Relaxed surfaces of TiSi39C40 (Cm)

Miller indices refer to the conventional cell with roughly a = 5.3 Å, b = 15.4 Å, c = 20.2 Å, beta = 90.0°. A slab's termination, or an adsorbate's site, needn't be the most stable one. Unless it was free, the lattice is the bulk crystal's, which may come from another functional.

A (010) slab (80 C, 78 Si and 2 Ti atoms), relaxed in r2SCAN with the first 64 atoms held:
160
Lattice="5.3419 0 0 -0.0011 20.1913 0 0 0 28.5875" pbc="T T F"
Si 2.668 -0.002 11.947
C 4.436 0.629 11.991
Si 4.449 2.531 11.981
C 2.674 3.17 11.97
Si 2.672 5.058 11.975
C 0.891 5.681 11.979
Si 0.891 7.576 11.978
C 2.672 8.201 11.979
Si 2.671 10.096 11.979
C 0.89 10.721 11.979
Si 0.89 12.617 11.979
C 2.671 13.245 11.978
Si 2.67 15.136 11.977
C 4.45 15.76 11.98
Si 4.45 17.657 11.979
C 2.67 18.289 11.973
C 1.735 0.669 13.398
Si 0.004 -0.001 13.505
Si 1.771 2.538 13.496
C 5.34 3.176 13.516
Si 5.341 5.06 13.519
C 3.558 5.673 13.523
Si 3.56 7.572 13.523
C -0.001 8.199 13.522
Si -0.001 10.096 13.522
C 3.56 10.722 13.522
Si 3.56 12.62 13.522
C 0 13.245 13.521
Si 0.001 15.135 13.52
C 1.779 15.756 13.515
Si 1.779 17.655 13.513
C 0.001 18.289 13.519
Ti 2.668 0.054 15.064
C 4.58 0.668 15.064
Si 4.478 2.541 15.064
C 2.67 3.129 15.064
Si 2.67 5.043 15.064
C 0.891 5.673 15.064
Si 0.891 7.571 15.064
C 2.671 8.2 15.064
Si 2.67 10.096 15.064
C 0.89 10.722 15.064
Si 0.89 12.62 15.064
C 2.671 13.25 15.064
Si 2.672 15.146 15.064
C 4.46 15.756 15.064
Si 4.46 17.656 15.064
C 2.671 18.224 15.064
Si 0.004 -0.001 16.624
Si 1.771 2.538 16.633
C 5.34 3.176 16.613
Si 5.341 5.06 16.61
C 3.558 5.673 16.606
Si 3.56 7.572 16.606
C -0.001 8.199 16.607
Si -0.001 10.096 16.607
C 3.56 10.722 16.607
Si 3.56 12.62 16.607
C 0 13.245 16.608
Si 0.001 15.135 16.609
C 1.779 15.756 16.614
Si 1.779 17.655 16.616
C 0.001 18.289 16.61
C 1.735 0.669 16.731
Ti 5.281 0.153 7.131
C 0.006 3.119 7.34
C 5.335 13.302 7.347
C 1.831 0.679 7.355
C 3.606 5.715 7.427
C 5.313 8.276 7.399
C 3.585 10.812 7.41
C 1.727 15.87 7.429
C 0.008 18.447 7.397
Si 1.624 2.406 7.621
Si 5.165 4.879 7.571
Si 3.747 7.457 7.59
Si 5.165 10.012 7.575
Si 3.75 12.544 7.608
Si 0.165 15.044 7.583
Si 1.567 17.612 7.614
Si 0.888 7.576 8.844
Si 2.667 10.11 8.848
Si 0.89 12.635 8.83
Si 4.449 17.723 8.846
Si 2.672 0.014 8.853
C 4.432 0.643 8.947
Si 4.447 2.502 8.883
C 2.69 3.179 8.904
Si 2.662 5.055 8.871
C 0.898 5.673 8.861
C 2.652 8.209 8.876
C 0.907 10.742 8.884
C 2.651 13.289 8.887
Si 2.673 15.178 8.861
C 4.43 15.814 8.872
C 2.678 18.324 8.897
Si 0 -0.001 10.435
C 1.78 0.628 10.417
C 5.338 3.157 10.441
C 3.551 5.674 10.441
Si 3.566 7.57 10.448
C 0.009 8.191 10.435
Si 5.336 10.093 10.445
C 3.551 10.716 10.438
Si 3.565 12.619 10.446
C 0.008 13.245 10.429
Si 0.006 15.143 10.445
C 1.787 15.765 10.445
C 5.333 18.292 10.442
Si 1.774 2.516 10.458
Si 5.331 5.045 10.452
Si 1.769 17.662 10.45
Si 4.446 2.524 18.143
Si 2.662 5.049 18.142
C 0.882 5.676 18.142
Si 0.896 7.571 18.138
C 2.678 8.196 18.144
Si 2.664 10.093 18.138
C 0.881 10.718 18.143
Si 0.896 12.615 18.136
Si 2.681 15.133 18.14
C 4.461 15.763 18.141
Si 4.446 17.661 18.143
C 4.451 0.623 18.165
C 2.665 3.16 18.168
C 2.68 13.242 18.155
C 2.662 18.287 18.157
Si 2.672 20.189 18.185
C 1.763 0.649 19.745
C 0.019 3.184 19.701
Si 5.335 5.065 19.718
C 3.579 5.703 19.712
Si 3.564 7.593 19.733
C 5.325 8.224 19.699
Si 5.338 10.115 19.732
C 3.577 10.742 19.696
C 5.324 13.276 19.692
Si 0.008 15.156 19.716
C 1.766 15.789 19.715
Si 1.78 17.681 19.745
C 0.019 18.316 19.709
Si 0.003 0.019 19.753
Si 1.783 2.537 19.769
Si 3.562 12.627 19.751
Si 4.267 2.444 20.991
Si 2.504 4.937 21.009
Si 1.072 7.48 20.993
Si 2.497 10.018 21.011
Si 1.077 12.536 20.978
Si 2.843 15.021 21.008
Si 4.273 17.566 21.001
Si 2.845 20.107 21.046
C 4.429 0.715 21.197
C 0.932 5.745 21.152
C 2.647 8.284 21.18
C 0.911 10.808 21.174
C 2.665 13.285 21.241
C 4.413 15.83 21.153
C 2.699 18.371 21.195
C 2.683 3.203 21.252

A (010) slab (80 C, 78 Si and 2 Ti atoms), relaxed in r2SCAN:
160
Lattice="5.3419 0 0 -0.0011 20.1913 0 0 0 28.6491" pbc="T T F"
C 0.015 3.244 7.326
C 1.722 0.726 7.376
C 5.317 8.288 7.445
C 5.335 13.275 7.379
C 0.034 18.356 7.406
C 3.594 5.763 7.463
C 3.578 10.804 7.451
C 1.745 15.816 7.464
Si 0.149 20.102 7.505
Si 1.583 2.459 7.592
Si 5.173 4.969 7.598
Si 3.737 7.494 7.63
Si 5.168 10.02 7.614
Si 3.745 12.531 7.645
Si 0.172 15.012 7.61
Si 1.605 17.551 7.607
C 4.368 0.697 8.688
Si 2.661 0.02 8.8
Si 4.434 2.554 8.778
C 2.679 3.201 8.888
Si 2.657 5.077 8.892
C 0.9 5.708 8.912
Si 0.888 7.597 8.896
C 2.649 8.227 8.93
Si 2.664 10.116 8.897
C 0.904 10.743 8.931
Si 0.889 12.627 8.872
C 2.653 13.272 8.932
Si 2.682 15.149 8.905
C 4.438 15.783 8.899
Si 4.455 17.677 8.864
C 2.693 18.316 8.889
Ti 5.334 0.073 10.409
C 1.925 0.653 10.443
C 5.331 3.108 10.432
Si 1.807 2.529 10.46
Si 5.328 5.028 10.473
C 3.549 5.664 10.477
Si 3.563 7.565 10.488
C 0.001 8.196 10.48
Si 5.333 10.093 10.488
C 3.551 10.719 10.483
Si 3.565 12.617 10.49
C 0.008 13.247 10.466
Si 0.014 15.142 10.482
C 1.802 15.761 10.479
Si 1.788 17.662 10.472
C 5.336 18.232 10.46
Si 4.449 2.526 12.017
C 2.672 3.164 12.009
Si 2.668 5.049 12.016
C 0.885 5.662 12.006
Si 0.884 7.565 12.012
C 2.664 8.193 12.018
Si 2.668 10.093 12.017
C 0.89 10.722 12.017
Si 0.889 12.62 12.009
C 2.669 13.248 12.02
Si 2.675 15.139 12.018
C 4.454 15.759 12.016
Si 4.458 17.661 12.013
C 2.679 18.29 12.01
Si 2.686 20.188 12.012
C 4.429 0.655 12.111
C 1.783 0.623 13.54
Si 1.782 2.52 13.551
C 0.004 3.157 13.556
Si 5.338 5.045 13.554
C 3.559 5.67 13.559
Si 3.559 7.565 13.556
C 5.339 8.192 13.556
Si 5.338 10.09 13.554
C 3.56 10.717 13.559
Si 3.563 12.614 13.557
C 0.001 13.244 13.555
Si 0.005 15.135 13.554
C 1.784 15.76 13.558
Si 1.784 17.657 13.553
C 0.006 18.287 13.56
Si 0.011 20.185 13.578
C 4.454 0.623 15.109
Si 4.453 2.52 15.098
C 2.675 3.157 15.093
Si 2.667 5.045 15.095
C 0.888 5.67 15.09
Si 0.888 7.565 15.093
C 2.668 8.192 15.093
Si 2.668 10.09 15.095
C 0.889 10.717 15.091
Si 0.892 12.614 15.092
C 2.672 13.244 15.095
Si 2.676 15.135 15.095
C 4.455 15.76 15.091
Si 4.455 17.657 15.097
C 2.677 18.287 15.09
Si 2.682 20.185 15.071
C 1.758 0.655 16.539
Si 1.778 2.526 16.632
C 0.001 3.164 16.64
Si 5.339 5.049 16.634
C 3.556 5.662 16.644
Si 3.555 7.565 16.637
C 5.335 8.193 16.632
Si 5.339 10.093 16.632
C 3.561 10.722 16.632
Si 3.56 12.62 16.64
C 5.34 13.248 16.629
Si 0.004 15.139 16.631
C 1.783 15.759 16.633
Si 1.787 17.661 16.636
C 0.008 18.29 16.639
Si 0.015 20.188 16.637
Ti 2.663 0.073 18.24
C 4.595 0.653 18.206
Si 4.478 2.529 18.189
C 2.66 3.108 18.217
Si 2.657 5.028 18.176
C 0.878 5.664 18.172
Si 0.892 7.565 18.162
C 2.672 8.196 18.169
Si 2.662 10.093 18.161
C 0.88 10.719 18.166
Si 0.895 12.617 18.159
C 2.679 13.247 18.183
Si 2.685 15.142 18.168
C 4.473 15.761 18.17
Si 4.458 17.662 18.178
C 2.665 18.232 18.189
C 3.571 5.708 19.737
C 5.32 8.227 19.719
C 3.575 10.743 19.718
C 5.323 13.272 19.717
Si 0.011 15.149 19.744
Si 5.332 0.02 19.849
C 0.008 3.201 19.762
Si 5.328 5.077 19.757
Si 3.559 7.597 19.754
Si 5.335 10.116 19.752
Si 3.56 12.627 19.777
C 1.767 15.783 19.75
Si 1.784 17.677 19.785
C 0.022 18.316 19.76
Si 1.763 2.554 19.871
C 1.697 0.697 19.961
Si 1.066 7.494 21.019
Si 2.497 10.02 21.036
Si 1.074 12.531 21.004
Si 2.843 15.012 21.039
Si 4.275 17.551 21.042
Si 4.254 2.459 21.057
Si 2.502 4.969 21.051
Si 2.82 20.102 21.144
C 0.923 5.763 21.186
C 2.646 8.288 21.205
C 0.907 10.804 21.199
C 4.416 15.816 21.185
C 2.705 18.356 21.244
C 4.393 0.726 21.273
C 2.686 3.244 21.323
C 2.664 13.275 21.27

A (021) slab (80 C, 78 Si and 2 Ti atoms), relaxed in r2SCAN with the first 64 atoms held:
160
Lattice="5.3419 0 0 -2.672 21.6149 0 0 0 28.9788" pbc="T T F"
C 2.669 7.921 11.664
Si -0.001 20.748 11.726
Si -0.9 7.318 11.872
C 0.889 16.073 11.857
C 0 2.626 12.034
Si 2.67 15.488 12.081
C 3.562 10.806 12.219
Si 1.78 2.038 12.266
C 4.406 5.537 12.448
Si -0.001 10.217 12.444
C 0 18.981 12.4
Si -1.781 18.394 12.623
Si 2.675 4.949 12.787
C 2.67 13.716 12.758
C 1.78 0.266 12.944
Si 0.889 13.13 12.981
C -0.001 8.43 13.127
Si 2.67 21.297 13.163
Si 1.807 7.88 13.337
C -1.781 16.623 13.299
C 2.673 3.178 13.479
Si 0 16.039 13.522
Si 4.451 2.584 13.699
C 0.888 11.356 13.659
C 2.671 19.531 13.839
Si 2.67 10.785 13.881
C 1.909 6.131 14.005
Si 0.89 18.945 14.064
Ti -0.003 5.557 14.224
C 0.001 14.268 14.198
C 4.451 0.81 14.379
Si 3.561 13.685 14.422
Si 2.673 0.233 14.606
C 2.669 9.026 14.556
C 0.89 17.174 14.741
Si -0.9 8.438 14.803
C 0.001 3.669 14.946
Si 2.671 16.59 14.964
Si 1.79 3.138 15.148
C 3.562 11.915 15.098
Si 0.001 11.334 15.324
C 0 20.082 15.281
Si -1.782 19.498 15.505
C 4.406 6.726 15.561
C 2.672 14.819 15.641
Si 2.675 6.062 15.701
C 1.79 1.364 15.826
Si 0.891 14.235 15.863
Si 0.002 0.793 16.044
C 0.003 9.572 16.003
Si 1.778 8.971 16.221
C -1.782 17.726 16.182
C 2.673 4.282 16.366
Si -0.001 17.141 16.406
C 0.891 12.466 16.539
Si 4.451 3.691 16.598
C 2.671 20.638 16.721
Si 2.672 11.883 16.759
C 1.765 7.192 16.89
Si 0.89 20.049 16.946
C -0.001 15.368 17.083
Si -0.003 6.618 17.156
C 4.451 1.916 17.274
Si -1.782 14.783 17.307
C 0.337 6.988 7.648
C 3.49 13.548 7.711
Si 1.675 5.788 7.849
Si -2.176 19.03 7.812
C 2.618 0.247 7.901
C 0.746 8.355 7.938
Si -0.1 13.626 7.963
Si 4.324 0.323 8.14
C 2.721 17.325 8.096
C 1.717 4.041 8.223
Si 2.499 8.558 8.312
C 0.192 11.943 8.504
Si 1.095 16.769 8.563
C 1.928 20.161 8.565
Si 0.172 3.33 8.686
Si 3.711 11.805 8.667
Si -0.028 19.966 8.657
C 2.829 6.819 8.806
C 0.871 14.971 8.92
Si -0.779 6.319 9.012
C -0.008 1.564 9.12
C 3.484 9.829 9.194
Si 2.662 14.286 9.159
Si 1.779 0.894 9.349
Si -0.067 9.138 9.466
C 0.013 17.928 9.461
C 4.444 4.477 9.593
Si -1.724 17.226 9.717
Si 2.665 3.875 9.844
C 2.666 12.612 10.021
Si 0.944 11.975 10.12
C -0.927 20.791 10.139
C -0.002 7.396 10.3
Si 2.692 20.155 10.325
C -1.79 15.485 10.398
Si 1.774 6.794 10.486
C 2.649 2.106 10.556
Si -0.016 14.909 10.648
Si 4.417 1.5 10.822
C 0.854 10.209 10.761
Si 2.644 9.708 10.964
C 2.692 18.398 10.966
C 1.781 4.995 11.116
Si 0.899 17.858 11.17
Si 0.01 4.406 11.334
C 0.02 13.154 11.335
C 1.77 21.337 11.483
Si 3.586 12.586 11.585
C 2.677 10.118 17.396
Si 2.703 1.289 17.473
C 0.922 18.271 17.56
Si -0.903 9.516 17.65
C -0.028 4.826 17.831
Si 2.678 17.661 17.839
Si 1.758 4.214 18.034
C 3.527 13.007 17.991
Si -0.029 12.447 18.148
C 0.003 21.145 18.181
Si -1.785 20.611 18.34
C -0.903 7.777 18.38
C 1.817 2.391 18.64
Si 2.655 7.192 18.613
C 2.689 15.916 18.556
C 0.004 10.7 18.786
Si 0.908 15.334 18.78
Si -0.005 1.863 18.939
Si 1.75 10.107 19.005
C -1.74 18.854 18.976
Si -0.004 18.263 19.142
C 2.628 5.366 19.306
C 0.891 13.557 19.439
C 5.238 0.099 19.625
Si 4.414 4.904 19.583
Si 2.632 12.952 19.727
C 1.771 8.375 19.759
C -0.004 16.53 19.939
Si 0.824 21.045 19.934
Si -0.033 7.85 20.104
C 4.923 3.193 20.241
C 2.639 11.153 20.327
Si -1.762 15.895 20.292
Si 2.308 2.21 20.451
Si -0.813 10.817 20.462
C 0.966 19.211 20.469
C -0.064 6.126 20.635
Si 1.391 5.162 20.713
Si 2.86 18.907 20.686
Si -0.285 13.154 20.819
C 3.593 14.12 20.798
C 0.875 3.385 20.854
C 2.499 0.49 21.046
Si -1.703 21.21 21.043
C -0.839 9.126 21.227
Si 1.04 17.43 21.164
Ti 2.62 9.386 21.302
C 2.778 17.2 21.351
